Relaxed point defects in SiC (F-43m)

Each is one defect in a periodic cell, named by the atoms that it adds and removes. Nearby atoms may have rearranged, and its site needn't be the most stable one. Unless it was free, the lattice is the bulk crystal's, which may come from another functional.

One interstitial F atom (C36FSi36, atomic moments summing to 0.3 μB), loosely relaxed in r2SCAN:
73
Lattice="0 -4.3563 8.7126 8.7126 0 4.3563 -4.3563 8.7126 0" pbc="T T T"
F 0.35 0.919 0.421
C -1.063 3.247 1.1
C 1.405 1.385 1.4
Si -2.177 4.346 2.179
Si 2.194 4.38 2.194
Si -0.02 6.517 2.171
Si 2.261 -0.027 2.257
Si 0.032 2.302 2.314
C 1.092 -1.087 3.264
C -1.062 1.108 3.265
C 3.302 1.12 3.303
C -1.098 5.436 3.271
C 3.272 5.44 3.272
C 1.046 7.606 3.251
C 1.118 3.349 3.352
Si 6.538 2.167 4.343
Si 2.142 6.511 4.339
Si 0.006 0.005 4.355
Si 4.37 0 4.37
Si -2.17 2.195 4.361
Si 2.195 2.205 4.391
Si -0.007 4.39 4.399
Si 4.359 4.356 4.359
Si -2.182 6.528 4.357
C 3.263 -1.09 5.442
C 1.091 1.094 5.45
C -3.28 5.44 5.438
C 5.449 5.443 5.447
C 5.457 1.089 5.452
C -1.093 3.281 5.455
C 3.281 3.279 5.468
C 1.076 5.456 5.465
C 3.219 7.568 5.453
Si -0.02 -2.192 6.524
Si 4.359 -2.16 6.54
Si 2.175 -0.008 6.534
Si 6.552 0.01 6.531
Si -0.007 2.184 6.538
Si 4.362 2.181 6.542
Si -2.196 4.366 6.537
Si 2.177 4.364 6.546
Si 4.356 6.533 6.53
C 1.092 -1.112 7.641
C 5.453 -1.07 7.619
C -1.084 1.086 7.627
C 3.269 1.081 7.614
C -3.26 3.22 7.576
C 1.077 3.27 7.619
C 5.45 3.264 7.624
C -1.108 5.461 7.628
C 3.267 5.451 7.626
Si 6.532 -2.167 8.704
Si 2.303 -2.062 8.73
Si 0.002 -0.01 8.715
Si 4.394 0.035 8.706
Si -2.188 2.173 8.706
Si 2.168 2.17 8.687
Si 4.347 4.35 8.7
Si -0.025 4.359 8.692
C 5.403 -3.263 9.759
C 7.627 -1.08 9.795
C 3.34 -1.011 9.824
C 1.089 1.083 9.799
C 5.464 1.1 9.79
C 3.248 3.249 9.761
C -1.101 3.266 9.793
Si 2.101 4.323 10.814
Si 4.383 -2.152 10.899
Si 6.543 0.004 10.892
Si 4.337 2.157 10.855
C 7.492 -3.283 11.844
C 5.462 -1.077 11.992
Si 3.973 3.988 12.685

One interstitial F atom (C72FSi72, charge -1), relaxed in r2SCAN:
145
Lattice="-8.7126 -6.5345 6.5345 -8.7126 -6.5345 -6.5345 8.7126 -6.5345 6.5345" pbc="T T T"
Si -8.715 -8.714 -4.353
Si -6.533 -6.528 -4.354
C -7.622 -7.623 -3.269
C -5.446 -5.438 -3.268
Si -13.068 -10.888 -2.176
Si -10.888 -8.716 -2.179
Si -6.535 -8.71 -2.18
Si -8.71 -6.537 -2.181
Si -4.359 -6.528 -2.182
C -14.158 -11.966 -1.077
C -9.799 -11.976 -1.087
C -11.982 -9.799 -1.088
C -7.634 -9.8 -1.101
C -3.257 -9.803 -1.102
C -9.804 -7.622 -1.093
C -5.446 -7.611 -1.102
C -3.267 -5.446 -1.089
Si -13.068 -13.065 0.003
Si -8.709 -13.065 0.004
Si -10.893 -10.888 -0.003
Si -6.535 -10.892 -0.025
Si -2.176 -10.893 -0.004
Si -8.714 -8.709 -0.003
Si -4.354 -8.71 -0.026
Si -6.536 -6.531 -0.003
Si -2.181 -6.538 0.005
Si -4.358 -4.353 -0.005
Si -0.002 -4.359 0.004
Si -2.18 -2.181 0.003
C -5.444 -9.801 0.985
C -9.799 -14.156 1.092
C -14.158 -14.145 1.101
C -11.979 -11.976 1.092
C -7.621 -11.978 1.09
C -3.257 -11.992 1.077
C 1.089 -11.979 1.088
C -9.812 -9.8 1.077
C -1.079 -9.803 1.077
C -7.633 -7.612 1.078
C -3.269 -7.624 1.091
C 1.088 -7.627 1.092
C -5.445 -5.433 1.077
C -1.091 -5.446 1.093
C -3.269 -3.27 1.088
C 1.079 -3.269 1.102
C -1.086 -1.093 1.088
Si -13.069 -15.245 2.179
Si -10.894 -13.072 2.18
Si -6.535 -13.094 2.176
Si -2.176 -13.072 2.175
Si -13.068 -10.888 2.18
Si -8.737 -10.893 2.175
Si -4.351 -10.895 2.173
Si -0.002 -10.893 2.175
Si -10.889 -8.709 2.175
Si -6.537 -8.708 2.174
Si -2.154 -8.711 2.177
Si 2.176 -8.714 2.181
Si -4.355 -6.509 2.178
Si 0.003 -6.531 2.181
Si -2.175 -4.353 2.18
Si 2.177 -4.359 2.18
C -11.982 -14.157 3.269
C -7.634 -14.17 3.269
C -3.257 -14.171 3.265
C -5.445 -12.083 3.266
C -9.812 -11.991 3.268
C -1.08 -11.991 3.266
C -11.975 -9.802 3.267
C -7.726 -9.803 3.266
F -5.443 -9.798 3.267
C -3.164 -9.802 3.267
C 1.085 -9.802 3.267
C -9.811 -7.612 3.265
C -1.079 -7.611 3.269
C 3.268 -7.631 3.268
C -5.446 -7.517 3.268
C -3.257 -5.432 3.27
C 1.091 -5.446 3.27
C -1.089 -3.267 3.268
C 3.267 -3.267 3.267
Si -8.715 -17.421 4.354
Si -10.889 -15.248 4.352
Si -6.535 -15.248 4.358
Si -8.715 -13.072 4.359
Si -4.354 -13.094 4.357
Si -10.889 -10.893 4.359
Si -6.539 -10.897 4.36
Si -2.154 -10.892 4.359
Si 2.176 -10.889 4.354
Si -8.736 -8.712 4.357
Si -4.354 -8.709 4.36
Si -0.002 -8.71 4.359
Si 4.358 -8.715 4.355
Si -6.537 -6.507 4.357
Si -2.176 -6.531 4.359
Si 2.181 -6.54 4.354
Si -0.002 -4.355 4.354
Si 4.357 -4.358 4.354
C -7.622 -16.337 5.446
C -9.805 -14.161 5.446
C -3.269 -11.978 5.444
C 1.088 -11.976 5.442
C 3.268 -9.802 5.438
C -7.621 -7.625 5.443
C 1.09 -7.624 5.446
C 5.448 -7.628 5.441
C 3.268 -5.458 5.433
C -5.446 -14.169 5.457
C -7.633 -11.991 5.457
C -9.811 -9.803 5.457
C -5.446 -9.803 5.549
C -1.079 -9.8 5.457
C -3.258 -7.612 5.456
Si -6.533 -17.421 6.54
Si -8.711 -15.249 6.531
Si -4.359 -15.249 6.54
Si -6.536 -13.072 6.538
Si -2.181 -13.064 6.53
Si 0.003 -10.888 6.537
Si -2.176 -8.709 6.537
Si 2.181 -8.716 6.529
Si -8.71 -6.539 6.53
Si 4.359 -6.538 6.531
Si -4.355 -10.893 6.56
Si -6.536 -8.712 6.559
C -5.446 -16.335 7.631
C -3.268 -14.157 7.623
C -5.446 -11.992 7.636
C -1.092 -11.976 7.622
C -3.257 -9.8 7.635
C 1.091 -9.8 7.623
C 3.268 -7.636 7.611
Si -4.359 -13.074 8.716
Si -0.002 -13.065 8.709
Si -2.176 -10.889 8.715
Si 2.178 -10.889 8.71
Si -0.002 -8.715 8.713
Si 4.358 -8.715 8.71
C -3.269 -11.98 9.8
C 1.078 -11.966 9.799
C -1.089 -9.801 9.801
C 3.267 -9.801 9.802
Si -2.18 -13.066 10.888
C -1.086 -11.98 11.976

One interstitial P atom (C36PSi36, charge -3), loosely relaxed in r2SCAN:
73
Lattice="0 -4.3563 8.7126 8.7126 0 4.3563 -4.3563 8.7126 0" pbc="T T T"
C 1.09 1.117 1.1
C -1.091 3.262 1.114
Si -2.17 4.398 2.132
Si 0.015 6.566 2.139
Si 2.159 0.01 2.189
Si 0.004 2.203 2.192
C -1.078 5.481 3.226
C 3.291 5.475 3.241
C 1.078 -1.083 3.257
C -1.1 1.097 3.275
C 3.221 1.066 3.277
C 1.101 3.296 3.261
C 1.092 7.637 3.261
Si -2.182 2.265 4.297
Si 0.014 4.415 4.331
Si 4.402 4.369 4.299
Si -2.174 6.546 4.335
Si 2.202 6.562 4.341
Si -0.038 -0.006 4.38
Si 4.354 0.001 4.36
Si 6.544 2.119 4.424
Si 2.17 2.19 4.354
C 3.267 -1.091 5.433
C 1.065 1.094 5.437
C -1.066 3.344 5.41
C 3.275 3.279 5.407
C -3.222 5.424 5.413
C 1.113 5.476 5.421
C 5.471 5.472 5.392
C 3.283 7.641 5.445
C 5.443 1.043 5.491
Si 0.068 -2.238 6.531
Si 4.365 -2.167 6.521
Si 2.165 0.008 6.507
Si 4.355 2.196 6.514
Si 0.049 2.273 6.514
Si -2.148 4.396 6.512
Si 2.212 4.374 6.49
Si 4.373 6.543 6.507
Si 6.539 -0.011 6.557
C 1.132 -1.105 7.603
C 5.449 -1.097 7.635
C 3.238 1.102 7.582
C 1.15 3.339 7.595
C 5.448 3.334 7.55
C -3.262 3.372 7.61
C 3.283 5.438 7.558
C -1.067 5.46 7.621
C -0.843 1.396 7.831
Si 0.013 -4.324 8.722
Si 2.195 -2.162 8.712
Si 6.533 -2.235 8.662
Si -0.025 -0.033 8.665
Si 4.336 0.02 8.686
Si 2.175 2.209 8.699
Si -2.168 2.276 8.718
Si 0.015 4.359 8.707
Si 4.363 4.376 8.686
C 5.231 1.333 9.563
C 7.729 -1.321 9.672
C 5.431 -3.263 9.793
C 3.278 -1.076 9.805
C 1.108 1.095 9.788
C -1.088 3.339 9.835
C 3.231 3.336 9.779
Si 4.303 -2.23 10.882
Si 2.19 0.032 10.874
P 6.478 1.099 10.886
Si 4.33 2.276 10.866
Si 2.16 4.372 10.876
Si 6.822 -0.842 11.178
C 7.62 -3.298 11.983
C 5.317 -1.334 12.081

One interstitial P atom (C36PSi36, charge -1), loosely relaxed in r2SCAN:
73
Lattice="0 -4.3563 8.7126 8.7126 0 4.3563 -4.3563 8.7126 0" pbc="T T T"
C 1.101 1.084 1.074
C -1.064 3.28 1.066
Si 2.21 -0.033 2.109
Si 0.016 6.541 2.147
Si 0.011 2.174 2.162
Si -2.159 4.351 2.183
Si 2.188 4.369 2.197
C 1.162 -1.103 3.197
C -1.073 1.072 3.232
C 3.244 1.055 3.229
C -1.051 5.44 3.247
C 1.09 7.649 3.248
C 1.098 3.264 3.259
C 3.229 5.463 3.286
Si 0.115 0.011 4.25
Si 4.361 0.013 4.336
Si 2.216 2.183 4.326
Si 6.529 2.199 4.337
Si 0.018 4.361 4.349
Si -2.139 6.525 4.325
Si 4.305 4.373 4.442
Si 2.161 6.557 4.352
C 3.292 -1.096 5.427
C 1.173 1.092 5.388
C 5.448 1.096 5.436
C -3.197 5.412 5.418
C 1.098 5.461 5.446
C 3.277 7.631 5.428
C -1.051 3.264 5.451
C 3.237 3.276 5.479
C 5.461 5.426 5.473
P -1.246 0.307 6.163
Si 0.1 -2.248 6.531
Si 4.373 -2.174 6.535
Si 2.193 -0.002 6.489
Si 6.541 0.011 6.516
Si 0.144 2.244 6.501
Si 4.362 2.187 6.536
Si -2.138 4.35 6.524
Si 2.202 4.406 6.549
Si 4.39 6.547 6.518
C 1.143 -1.117 7.61
C 5.45 -1.061 7.631
C 3.214 1.099 7.561
C -3.275 3.312 7.588
C 1.148 3.341 7.622
C 5.472 3.252 7.624
C -1.063 5.444 7.615
C 3.298 5.486 7.612
C -0.732 1.139 7.693
Si 4.258 0.012 8.646
Si -2.224 2.057 8.574
Si 0.009 -4.335 8.7
Si 2.199 -2.203 8.702
Si 6.556 -2.152 8.713
Si 2.191 2.209 8.698
Si 0.016 4.363 8.697
Si 4.382 4.371 8.692
Si 0.133 -0.024 8.762
Si 6.553 2.111 8.763
C 5.107 1.234 9.649
C 7.879 -1.203 9.7
C -1.077 3.229 9.727
C 5.435 -3.222 9.791
C 3.248 -1.093 9.794
C 1.159 1.104 9.829
C 3.213 3.367 9.78
Si 4.307 -2.212 10.877
Si 4.251 2.295 10.881
Si 2.154 4.418 10.879
Si 5.587 0.342 11.2
C 7.628 -3.239 11.965
C 5.252 -1.205 12.079

One interstitial P atom (C36PSi36, charge +1), loosely relaxed in r2SCAN:
73
Lattice="0 -4.3563 8.7126 8.7126 0 4.3563 -4.3563 8.7126 0" pbc="T T T"
C -1.108 3.267 1.107
P 1.137 1.109 1.25
Si 2.066 4.284 2.183
Si -2.207 4.356 2.188
Si 0.024 6.481 2.183
Si 2.332 -0.199 2.371
Si -0.173 2.298 2.399
C 1.072 -1.16 3.334
C -1.175 1.069 3.346
C 3.309 1.07 3.325
C -1.1 5.425 3.286
C 3.23 5.397 3.266
C 1.095 7.596 3.272
C 1.028 3.308 3.409
Si -0.028 -0.009 4.368
Si 4.4 -0.019 4.387
Si 2.162 2.192 4.37
Si 6.539 2.161 4.377
Si 4.339 4.333 4.358
Si -0.038 4.365 4.436
Si -2.191 6.48 4.394
Si 2.177 6.497 4.354
C 3.272 -1.108 5.437
C 1.062 1.115 5.399
C 5.461 1.073 5.464
C -1.136 3.24 5.472
C 3.266 3.25 5.454
C -3.292 5.397 5.452
C 1.096 5.435 5.455
C 5.426 5.429 5.451
C 3.261 7.611 5.453
Si 2.165 0.062 6.424
Si -0.049 -2.199 6.458
Si 6.532 -0.005 6.549
Si -0.025 2.158 6.538
Si 4.356 2.168 6.532
Si -2.221 4.303 6.522
Si 2.172 4.333 6.538
Si 0.045 6.529 6.496
Si 4.349 6.509 6.543
C 1.022 -1.003 7.395
C 5.441 -1.107 7.609
C -1.101 1.055 7.626
C 3.243 1.074 7.595
C -3.287 3.198 7.6
C 1.069 3.247 7.618
C 5.429 3.247 7.632
C -1.063 5.394 7.553
C 3.252 5.424 7.623
Si 2.327 -1.949 8.196
Si 6.512 -2.201 8.697
Si 0.024 -0.041 8.714
Si 4.343 -0.019 8.667
Si -2.188 2.135 8.718
Si 2.162 2.158 8.703
Si -0.005 4.327 8.722
Si 4.333 4.325 8.708
Si 6.466 2.151 8.761
C 5.443 -3.31 9.791
C 1.89 -1.681 9.831
C 3.353 -1.159 9.838
C 7.576 -1.11 9.776
C 5.39 1.033 9.813
C 1.092 1.069 9.787
C -1.064 3.203 9.812
C 3.257 3.228 9.795
Si 4.422 -2.239 10.928
Si 6.516 -0.03 10.897
Si 4.31 2.11 10.886
Si 2.163 4.315 10.866
C 7.597 -3.276 11.942
C 5.455 -1.116 12.005
Si 4.266 4.254 12.935

One interstitial P atom (C36PSi36, charge +3), loosely relaxed in r2SCAN:
73
Lattice="0 -4.3563 8.7126 8.7126 0 4.3563 -4.3563 8.7126 0" pbc="T T T"
P -0.592 1.579 0.591
C 1.097 1.146 1.014
C -1.029 3.269 1.013
Si 2.178 -0.028 2.187
Si -2.193 4.356 2.205
Si 0.002 6.539 2.164
Si 0.05 2.22 2.522
C 3.246 1.102 3.234
C -1.073 5.431 3.247
C 3.263 5.462 3.248
C 1.083 -1.094 3.259
C 1.158 3.338 3.323
C 1.087 7.631 3.268
C -1.093 1.077 3.352
Si 4.315 -0.019 4.333
Si 6.193 2.227 4.308
Si -2.167 6.527 4.345
Si 2.149 6.501 4.341
Si 4.409 8.365 4.307
Si 0.022 -0.016 4.39
Si -2.191 2.191 4.396
Si 2.221 2.187 4.386
Si 0.004 4.394 4.39
Si 4.32 4.395 4.354
C 3.267 -1.096 5.429
C 1.112 1.102 5.435
C 5.355 1.081 5.446
C -1.071 3.277 5.44
C -3.247 5.437 5.434
C 5.475 5.422 5.43
C 3.27 7.524 5.448
C 3.28 3.288 5.453
C 1.086 5.453 5.452
Si 4.384 -2.152 6.524
Si 0.061 -2.131 6.464
Si 2.209 0.024 6.51
Si 6.589 0.041 6.484
Si 0.024 2.193 6.521
Si -2.138 4.374 6.515
Si 2.178 4.368 6.541
Si 4.327 2.198 6.56
Si 4.371 6.481 6.562
C 1.118 -1.068 7.586
C 5.48 -1.061 7.591
C -1.068 1.086 7.593
C 3.27 1.099 7.628
C -3.193 3.196 7.556
C 1.097 3.274 7.622
C 5.458 3.255 7.627
C 3.273 5.432 7.636
C -1.062 5.456 7.61
Si 2.247 -2.123 8.639
Si 0.067 0.063 8.644
Si 6.545 -2.164 8.693
Si 4.382 0.01 8.681
Si -2.126 2.138 8.707
Si 2.187 2.195 8.705
Si 0.015 4.365 8.701
Si 4.364 4.36 8.716
C 5.46 -3.251 9.804
C 3.269 -1.068 9.769
C 7.625 -1.09 9.8
C 1.1 1.104 9.793
C 5.447 1.085 9.788
C -1.095 3.28 9.785
C 3.282 3.282 9.812
Si 4.32 -2.174 10.835
Si 2.201 0.028 10.861
Si 6.549 0.02 10.859
Si 4.356 2.146 10.851
Si 2.153 4.338 10.874
C 5.374 -1.026 11.909
C 7.69 -3.21 11.973

One interstitial P atom (C36PSi36, atomic moments summing to 0.4 μB), loosely relaxed in r2SCAN:
73
Lattice="0 -4.3563 8.7126 8.7126 0 4.3563 -4.3563 8.7126 0" pbc="T T T"
C -1.104 3.263 1.117
P 1.195 1.175 1.214
Si -2.205 4.349 2.194
Si 2.14 4.318 2.218
Si 0.027 6.476 2.186
Si 2.33 -0.195 2.371
Si -0.163 2.299 2.396
C 1.065 -1.152 3.331
C -1.172 1.067 3.34
C 3.309 1.057 3.345
C -1.099 5.418 3.283
C 3.247 5.448 3.31
C 1.09 7.593 3.278
C 1.059 3.3 3.375
Si -0.037 -0.014 4.372
Si 4.387 -0.034 4.393
Si 2.167 2.183 4.373
Si 6.545 2.155 4.396
Si 4.346 4.343 4.372
Si -0.02 4.361 4.416
Si -2.195 6.479 4.383
Si 2.187 6.525 4.372
C 3.256 -1.119 5.423
C 1.06 1.111 5.406
C -1.124 3.227 5.44
C -3.302 5.39 5.437
C 1.102 5.442 5.45
C 5.451 1.064 5.474
C 3.265 3.248 5.457
C 5.43 5.434 5.464
C 3.269 7.636 5.468
Si -0.1 -2.209 6.426
Si 2.155 0.033 6.448
Si -0.026 2.16 6.54
Si 4.34 2.154 6.545
Si -2.212 4.281 6.496
Si 2.166 4.333 6.538
Si 0.018 6.524 6.503
Si 4.345 6.516 6.549
Si 6.519 -0.01 6.563
C 0.91 -1.024 7.341
C -1.064 5.339 7.502
C 5.42 -1.119 7.61
C -1.099 1.061 7.633
C 3.23 1.061 7.617
C -3.278 3.207 7.6
C 1.067 3.248 7.622
C 5.422 3.238 7.629
C 3.243 5.423 7.623
Si 2.308 -1.939 7.992
Si 6.483 -2.204 8.688
Si 0.029 -0.056 8.715
Si 4.312 -0.061 8.717
Si -2.185 2.141 8.721
Si 2.159 2.155 8.708
Si -0.026 4.329 8.716
Si 4.324 4.317 8.702
Si 6.467 2.143 8.755
C 2.06 -1.697 9.665
C 5.414 -3.3 9.801
C 7.537 -1.113 9.751
C 5.394 1.043 9.82
C 1.103 1.057 9.798
C -1.064 3.2 9.819
C 3.247 3.234 9.798
C 3.396 -1.071 10.051
Si 6.513 -0.026 10.903
Si 4.314 2.126 10.894
Si 2.146 4.313 10.87
Si 4.428 -2.22 10.993
C 7.581 -3.284 11.942
C 5.486 -1.11 12.045
Si 4.284 4.273 12.936

One interstitial P atom (C36PSi36, charge +2, atomic moments summing to 0.5 μB), loosely relaxed in r2SCAN:
73
Lattice="0 -4.3563 8.7126 8.7126 0 4.3563 -4.3563 8.7126 0" pbc="T T T"
C -1.121 3.28 1.119
P 1.223 1.209 1.215
Si -2.224 4.363 2.203
Si 0.013 6.475 2.195
Si 2.167 4.405 2.294
Si 2.335 -0.187 2.37
Si -0.173 2.326 2.376
C 1.074 -1.138 3.33
C -1.147 1.069 3.312
C 1.077 3.299 3.341
C -1.105 5.421 3.294
C 3.272 5.472 3.332
C 1.076 7.596 3.287
C 3.304 1.059 3.353
Si -0.032 -0.008 4.369
Si 4.383 -0.026 4.413
Si 2.171 2.18 4.384
Si 6.532 2.163 4.402
Si 4.355 4.347 4.395
Si -0.012 4.362 4.403
Si -2.201 6.481 4.391
Si 2.188 6.539 4.379
C 1.06 1.104 5.421
C -1.104 3.204 5.407
C 1.116 5.437 5.441
C 3.245 -1.124 5.462
C 5.448 1.07 5.482
C 3.261 3.248 5.468
C -3.309 5.398 5.453
C 5.426 5.448 5.473
C 3.283 7.657 5.472
Si -0.141 -2.201 6.418
Si -2.208 4.231 6.442
Si 2.151 0.045 6.464
Si -0.021 2.161 6.539
Si 2.17 4.333 6.547
Si 0.041 6.514 6.482
Si 6.515 -0.002 6.561
Si 4.337 2.15 6.553
Si 4.348 6.525 6.557
C 0.902 -1.032 7.394
C -1.04 5.281 7.423
C 5.391 -1.116 7.623
C 3.229 1.037 7.638
C -1.106 1.077 7.633
C -3.272 3.217 7.598
C 1.071 3.243 7.63
C 5.415 3.242 7.638
C 3.237 5.437 7.628
Si 2.107 -2.227 7.879
Si 6.473 -2.197 8.693
Si -0.023 -0.017 8.722
Si -2.195 2.147 8.729
Si 2.154 2.146 8.719
Si 6.481 2.142 8.734
Si -0.02 4.325 8.719
Si 4.309 4.324 8.705
Si 4.343 -0.017 8.754
C 2.383 -1.901 9.517
C 7.532 -1.095 9.745
C 5.392 -3.278 9.803
C 1.098 1.033 9.815
C 5.415 1.068 9.823
C -1.071 3.208 9.818
C 3.233 3.24 9.806
C 3.367 -1.018 10.066
Si 6.512 -0.014 10.907
Si 4.322 2.141 10.891
Si 2.123 4.324 10.872
Si 4.424 -2.206 11.014
C 7.564 -3.276 11.944
C 5.482 -1.095 12.052
Si 4.271 4.278 12.911
